HgZnGaSb2 (P2/m)

This crystal was derived from AgZnGaAs2 (P2/m; itself a randomly generated crystal) by replacing Ag by Hg, then replacing As by Sb.

Method
We optimised the atoms and lattice with plane-wave PBE in VASP, keeping the symmetry. For comparison we relaxed it with the machine-learned potential PET-OMAD-S.

Computing times, on virtual CPUs of a shared server
Method | k-points | One run
PBE (VASP) | 7×10×7 | 3.3 min on 1 CPU
PET-OMAD-S | n/a | under 1 s on 1 CPU
One run is the wall time to compute the 5-atom cell from scratch, at fixed geometry with those k-points, plus any analysis of its bands, orbitals and charges, which differs between methods.

The cell's proportions changed by 53% as it relaxed. A machine-learned potential finds that this structure, once disturbed, distorts and gains at least 47 meV per atom. The density of states is a broadened average over interpolated bands, and can be 20% or more from the value at the Fermi level itself.

Properties
Property | Method and value
Formation energy (eV/atom) | PBE gives 0.139, PET-OMAD-S gives 0.150
Volume per atom (Å³) | PBE gives 26.74, PET-OMAD-S gives 24.85
Density of states at E_F (states/eV per atom) | PBE gives 0.44

It has no band gap in PBE.

Stability
At 0 K, PET-OMAD-S finds it unstable, with imaginary vibration at the zone centre (down to 26i cm⁻¹). In PBE it is unstable against its elements.

Structure
{"space_group": "P2/m (No. 10)", "abc_angstrom": [4.532, 4.235, 7.266], "angles": [90, 106.47, 90], "sites": [["Zn", "1d", 0.5, 0, 0], ["Ga", "1c", 0, 0, 0.5], ["Sb", "2n", 0.1325, 0.5, 0.8324], ["Hg", "1h", 0.5, 0.5, 0.5]]}